Relaxed structures from a DFT study of the reaction NH3(g) → NH2* + H* (dissociative adsorption) at two neighbouring top atoms (bare C and bare C) on otherwise H-covered 4H-SiC(000-1)

They can include metastable forms and reference structures, such as a clean host or a free molecule. Learned potentials proposed many of the starting structures, and made any amorphous part.

A slab (C48H22Si48), relaxed in r2SCAN+rVV10 with the first 36 atoms held:
118
Lattice="10.6518 0 0 -5.3259 9.2247 0 0 0 25" pbc="T T F"
H 3.551 0 6
H 8.877 0 6
H 0.888 1.538 6
H 6.213 1.538 6
H -1.775 3.075 6
H 3.551 3.075 6
H 0.888 4.612 6
H 6.213 4.612 6
H -1.775 6.15 6
H 3.551 6.15 6
H -4.438 7.687 6
H 0.888 7.687 6
Si 3.551 0 7.49
Si 8.877 0 7.49
Si 0.888 1.538 7.49
Si 6.213 1.538 7.49
Si -1.775 3.075 7.49
Si 3.551 3.075 7.49
Si 0.888 4.612 7.49
Si 6.213 4.612 7.49
Si -1.775 6.15 7.49
Si 3.551 6.15 7.49
Si -4.438 7.687 7.49
Si 0.888 7.687 7.49
C 0 0 8.117
C 5.326 0 8.117
C 2.663 1.538 8.117
C 7.989 1.538 8.117
C 0 3.075 8.117
C 5.326 3.075 8.117
C -2.663 4.612 8.117
C 2.663 4.612 8.117
C 0 6.15 8.117
C 5.326 6.15 8.117
C -2.663 7.687 8.117
C 2.663 7.687 8.117
Si 2.665 1.537 10.012
Si 7.99 1.537 10.012
Si 0 3.077 10.006
Si 5.324 3.076 10.011
Si -2.662 4.611 10.005
Si 2.663 4.614 10.009
Si 5.326 6.148 10.005
Si 0 6.152 10.005
Si -2.663 7.686 10.009
Si 2.664 7.689 10.005
Si -0.002 9.224 10.011
Si 5.326 9.223 10.006
C 3.552 0 10.647
C 8.877 0 10.643
C 0.887 1.537 10.635
C -1.775 3.074 10.643
C 3.552 3.075 10.647
C 0.886 4.615 10.637
C 6.217 4.612 10.637
C -1.775 6.147 10.636
C 3.551 6.152 10.636
C 0.891 7.688 10.637
C 6.212 7.685 10.637
C 6.207 1.537 10.651
Si 8.879 0.001 12.529
Si 0.881 1.538 12.52
Si 6.224 1.537 12.545
Si -1.773 3.074 12.529
Si 3.546 3.09 12.547
Si 0.883 4.617 12.521
Si 6.221 4.616 12.52
Si -1.773 6.143 12.519
Si 3.553 6.157 12.519
Si 0.895 7.684 12.52
Si 6.209 7.682 12.52
Si -1.78 9.209 12.546
C 4.425 1.537 13.143
C 1.763 3.079 13.132
C 4.45 4.631 13.132
C 1.781 6.148 13.15
C -3.545 6.151 13.15
C -0.876 7.668 13.131
C -3.563 9.221 13.131
C -0.888 1.538 13.157
C 7.104 3.077 13.161
C -0.888 4.61 13.154
C 4.438 7.689 13.154
C 1.778 9.223 13.161
Si -0.875 1.538 15.049
Si 1.792 3.076 15.046
Si -0.877 4.611 15.046
Si 4.452 4.618 15.04
Si 1.789 6.147 15.042
Si -3.537 6.152 15.042
Si -0.873 7.68 15.039
Si 4.449 7.688 15.046
Si -3.535 9.224 15.045
Si 7.112 3.08 15.054
Si 1.786 9.219 15.054
Si 4.449 1.539 15.162
C 3.568 3.091 15.472
C -1.758 9.209 15.467
C 8.889 0 15.644
C 0.902 1.538 15.639
C -1.763 3.075 15.644
C 0.9 4.614 15.638
C 6.226 4.618 15.639
C -1.764 6.148 15.639
C 3.561 6.152 15.639
C -4.426 7.686 15.639
C 0.901 7.682 15.639
C 6.243 1.537 15.673
H 0.906 1.537 16.739
H -1.76 3.077 16.745
H 0.903 4.613 16.739
H 6.213 4.623 16.739
H 3.559 6.144 16.739
H -1.766 6.156 16.739
H -4.423 7.687 16.739
H 0.887 7.676 16.739
H 3.566 9.223 16.745
H 6.284 1.538 16.772

A slab (C48H22Si48, net moment 2 μB), relaxed in r2SCAN+rVV10 with the first 36 atoms held:
118
Lattice="10.6518 0 0 -5.3259 9.2247 0 0 0 25" pbc="T T F"
H 3.551 0 6
H 8.877 0 6
H 0.888 1.538 6
H 6.213 1.538 6
H -1.775 3.075 6
H 3.551 3.075 6
H 0.888 4.612 6
H 6.213 4.612 6
H -1.775 6.15 6
H 3.551 6.15 6
H -4.438 7.687 6
H 0.888 7.687 6
Si 3.551 0 7.49
Si 8.877 0 7.49
Si 0.888 1.538 7.49
Si 6.213 1.538 7.49
Si -1.775 3.075 7.49
Si 3.551 3.075 7.49
Si 0.888 4.612 7.49
Si 6.213 4.612 7.49
Si -1.775 6.15 7.49
Si 3.551 6.15 7.49
Si -4.438 7.687 7.49
Si 0.888 7.687 7.49
C 0 0 8.117
C 5.326 0 8.117
C 2.663 1.538 8.117
C 7.989 1.538 8.117
C 0 3.075 8.117
C 5.326 3.075 8.117
C -2.663 4.612 8.117
C 2.663 4.612 8.117
C 0 6.15 8.117
C 5.326 6.15 8.117
C -2.663 7.687 8.117
C 2.663 7.687 8.117
Si 0 -0.001 10.007
Si 5.325 0 10.008
Si 2.664 1.538 10.009
Si 7.99 1.538 10.007
Si 0 3.076 10.007
Si 5.325 3.075 10.008
Si -2.663 4.612 10.007
Si 2.663 4.612 10.008
Si 5.326 6.149 10.007
Si 0 6.15 10.007
Si -2.663 7.687 10.008
Si 2.663 7.688 10.007
C 3.55 -0.001 10.644
C 8.877 0 10.642
C 0.887 1.537 10.639
C 6.215 1.537 10.64
C -1.775 3.075 10.642
C 3.55 3.076 10.644
C 0.887 4.613 10.641
C 6.214 4.612 10.641
C -1.776 6.149 10.641
C 3.55 6.151 10.641
C 0.888 7.687 10.641
C 6.213 7.686 10.641
Si 8.877 0 12.526
Si 0.882 1.538 12.522
Si 6.22 1.537 12.523
Si -1.775 3.075 12.526
Si 3.55 3.079 12.533
Si 0.885 4.614 12.524
Si 6.217 4.614 12.524
Si -1.776 6.146 12.524
Si 3.55 6.153 12.524
Si 0.891 7.686 12.524
Si 6.211 7.685 12.524
Si -1.776 9.221 12.532
C 1.767 0 13.148
C 4.446 1.537 13.139
C 1.767 3.075 13.148
C 4.443 4.621 13.148
C -0.883 7.679 13.148
C 9.762 1.537 13.156
C 7.102 3.076 13.156
C -0.889 4.612 13.156
C 1.777 6.149 13.156
C -3.549 6.151 13.156
C 4.437 7.688 13.156
C 1.776 9.224 13.156
Si 9.761 1.537 15.047
Si 7.102 3.076 15.048
Si -0.889 4.611 15.047
Si 1.778 6.147 15.048
Si -3.548 6.152 15.047
Si 4.437 7.689 15.047
Si 1.776 9.223 15.047
Si 1.762 0.001 15.052
Si 4.452 1.538 15.06
Si 1.763 3.074 15.052
Si 4.446 4.626 15.053
Si -0.88 7.673 15.052
C 3.55 3.079 15.492
C -1.776 9.221 15.49
C 8.876 0 15.644
C -1.776 3.075 15.644
C 0.885 4.614 15.646
C 6.218 4.615 15.646
C -1.776 6.145 15.648
C 3.55 6.154 15.648
C 0.892 7.685 15.646
C 6.211 7.685 15.646
C 0.881 1.537 15.65
C 6.223 1.537 15.65
H 8.876 0 16.744
H 0.879 1.538 16.75
H -1.776 3.075 16.744
H 0.884 4.616 16.747
H 6.22 4.615 16.747
H -1.777 6.143 16.748
H 3.549 6.156 16.748
H 0.895 7.685 16.747
H 6.21 7.683 16.747
H 6.228 1.537 16.75

A slab (C48H25NSi48, net moment 2 μB), relaxed in r2SCAN+rVV10 with the first 36 atoms held:
122
Lattice="10.6518 0 0 -5.3259 9.2247 0 0 0 25" pbc="T T F"
H 3.551 0 6
H 8.877 0 6
H 0.888 1.538 6
H 6.213 1.538 6
H -1.775 3.075 6
H 3.551 3.075 6
H 0.888 4.612 6
H 6.213 4.612 6
H -1.775 6.15 6
H 3.551 6.15 6
H -4.438 7.687 6
H 0.888 7.687 6
Si 3.551 0 7.49
Si 8.877 0 7.49
Si 0.888 1.538 7.49
Si 6.213 1.538 7.49
Si -1.775 3.075 7.49
Si 3.551 3.075 7.49
Si 0.888 4.612 7.49
Si 6.213 4.612 7.49
Si -1.775 6.15 7.49
Si 3.551 6.15 7.49
Si -4.438 7.687 7.49
Si 0.888 7.687 7.49
C 0 0 8.117
C 5.326 0 8.117
C 2.663 1.538 8.117
C 7.989 1.538 8.117
C 0 3.075 8.117
C 5.326 3.075 8.117
C -2.663 4.612 8.117
C 2.663 4.612 8.117
C 0 6.15 8.117
C 5.326 6.15 8.117
C -2.663 7.687 8.117
C 2.663 7.687 8.117
Si 0 -0.001 10.007
Si 5.325 0 10.008
Si 2.664 1.537 10.009
Si 7.99 1.537 10.007
Si 0 3.075 10.007
Si 5.325 3.075 10.008
Si -2.663 4.612 10.007
Si 2.663 4.612 10.008
Si 5.326 6.149 10.007
Si 0 6.15 10.007
Si -2.663 7.687 10.008
Si 2.663 7.688 10.007
C 3.55 -0.001 10.644
C 8.877 0 10.642
C 0.887 1.537 10.639
C 6.215 1.537 10.64
C -1.775 3.075 10.642
C 3.55 3.076 10.644
C 0.887 4.613 10.641
C 6.214 4.612 10.641
C -1.776 6.149 10.641
C 3.55 6.15 10.641
C 0.888 7.687 10.641
C 6.213 7.686 10.641
Si 8.877 0 12.526
Si 0.882 1.537 12.522
Si 6.221 1.537 12.523
Si -1.775 3.075 12.526
Si 3.55 3.079 12.532
Si 0.885 4.614 12.524
Si 6.217 4.614 12.525
Si -1.776 6.146 12.525
Si 3.55 6.154 12.524
Si 0.891 7.686 12.525
Si 6.211 7.685 12.525
Si -1.776 9.221 12.532
C 1.768 0 13.147
C 4.447 1.538 13.138
C 1.768 3.075 13.147
C 4.443 4.621 13.149
C -0.883 7.679 13.149
C 9.761 1.537 13.155
C 7.102 3.076 13.156
C -0.889 4.611 13.157
C 1.777 6.148 13.156
C -3.549 6.151 13.156
C 4.437 7.688 13.157
C 1.776 9.224 13.156
Si 9.761 1.537 15.048
Si 7.103 3.076 15.048
Si -0.889 4.61 15.049
Si 1.777 6.146 15.048
Si -3.549 6.153 15.048
Si 4.437 7.689 15.049
Si 1.776 9.223 15.048
Si 1.759 0.003 15.052
Si 4.453 1.537 15.056
Si 1.758 3.072 15.051
Si 4.446 4.627 15.053
Si -0.88 7.673 15.053
C 3.549 3.079 15.491
C -1.777 9.22 15.492
C 8.875 0 15.644
C 0.879 1.537 15.649
C 8.876 3.074 15.644
C 0.885 4.614 15.647
C 6.218 4.615 15.646
C -1.776 6.145 15.648
C 3.55 6.154 15.648
C 0.893 7.684 15.646
C 6.211 7.686 15.647
C 6.221 1.537 15.651
H 8.879 0.002 16.744
H 0.886 1.537 16.749
H -1.773 3.073 16.744
H 0.882 4.61 16.747
H 6.226 4.619 16.746
H -1.777 6.143 16.748
H 3.549 6.157 16.748
H 0.899 7.68 16.746
H 6.208 7.689 16.747
H 6.224 1.537 16.751
H 3.154 0.737 17.904
H 3.143 2.348 17.898
N 2.884 1.543 18.463
H 3.492 1.55 19.274

A slab (C48H25NSi48, net moment 2 μB), relaxed in r2SCAN+rVV10 with the first 36 atoms held:
122
Lattice="10.6518 0 0 -5.3259 9.2247 0 0 0 25" pbc="T T F"
H 3.551 0 6
H 8.877 0 6
H 0.888 1.538 6
H 6.213 1.538 6
H -1.775 3.075 6
H 3.551 3.075 6
H 0.888 4.612 6
H 6.213 4.612 6
H -1.775 6.15 6
H 3.551 6.15 6
H -4.438 7.687 6
H 0.888 7.687 6
Si 3.551 0 7.49
Si 8.877 0 7.49
Si 0.888 1.538 7.49
Si 6.213 1.538 7.49
Si -1.775 3.075 7.49
Si 3.551 3.075 7.49
Si 0.888 4.612 7.49
Si 6.213 4.612 7.49
Si -1.775 6.15 7.49
Si 3.551 6.15 7.49
Si -4.438 7.687 7.49
Si 0.888 7.687 7.49
C 0 0 8.117
C 5.326 0 8.117
C 2.663 1.538 8.117
C 7.989 1.538 8.117
C 0 3.075 8.117
C 5.326 3.075 8.117
C -2.663 4.612 8.117
C 2.663 4.612 8.117
C 0 6.15 8.117
C 5.326 6.15 8.117
C -2.663 7.687 8.117
C 2.663 7.687 8.117
Si 0 -0.001 10.007
Si 5.325 0 10.008
Si 2.664 1.538 10.009
Si 7.99 1.537 10.007
Si 0 3.076 10.007
Si 5.325 3.075 10.008
Si -2.663 4.612 10.007
Si 2.663 4.612 10.008
Si 5.326 6.149 10.007
Si 0 6.15 10.007
Si -2.663 7.687 10.008
Si 2.663 7.688 10.007
C 3.55 -0.001 10.643
C 8.877 0 10.642
C 0.887 1.538 10.639
C 6.215 1.537 10.64
C -1.775 3.075 10.642
C 3.55 3.076 10.645
C 0.887 4.613 10.641
C 6.214 4.612 10.641
C -1.775 6.149 10.64
C 3.55 6.15 10.641
C 0.888 7.687 10.641
C 6.213 7.686 10.641
Si 8.877 0 12.526
Si 0.882 1.538 12.522
Si 6.221 1.537 12.523
Si -1.775 3.075 12.526
Si 3.55 3.079 12.533
Si 0.885 4.614 12.525
Si 6.217 4.614 12.525
Si -1.777 6.146 12.524
Si 3.551 6.154 12.525
Si 0.892 7.686 12.524
Si 6.21 7.685 12.524
Si -1.776 9.221 12.531
C 1.768 0.001 13.145
C 4.446 1.537 13.138
C 1.767 3.075 13.149
C 4.442 4.621 13.149
C -0.884 7.679 13.147
C 9.762 1.537 13.156
C 7.102 3.076 13.157
C -0.889 4.612 13.157
C 1.777 6.149 13.156
C -3.549 6.151 13.155
C 4.437 7.688 13.157
C 1.776 9.224 13.156
Si 9.76 1.537 15.048
Si 7.102 3.078 15.048
Si -0.89 4.611 15.048
Si 1.778 6.147 15.048
Si -3.55 6.155 15.048
Si -0.879 7.671 15.05
Si 4.439 7.689 15.05
Si -3.568 9.223 15.048
Si 1.777 9.223 15.048
Si 4.452 1.539 15.058
Si 1.762 3.073 15.054
Si 4.446 4.627 15.054
C 3.55 3.079 15.493
C -1.776 9.221 15.487
C 8.876 0 15.644
C -1.776 3.075 15.644
C 0.885 4.614 15.647
C 6.219 4.615 15.647
C -1.776 6.146 15.648
C 3.55 6.154 15.649
C 0.892 7.685 15.646
C 6.211 7.686 15.645
C 0.882 1.536 15.65
C 6.222 1.537 15.651
H 8.879 -0.001 16.745
H -1.776 3.075 16.745
H 0.883 4.616 16.747
H 6.222 4.621 16.747
H -1.787 6.143 16.748
H 3.552 6.157 16.749
H -4.423 7.69 16.746
H 0.895 7.685 16.747
H 0.877 1.528 16.751
H 6.227 1.538 16.751
H -2.17 8.751 17.705
N -2.482 8.423 18.619
H -1.76 7.795 18.957
H 2.864 0.005 19.233
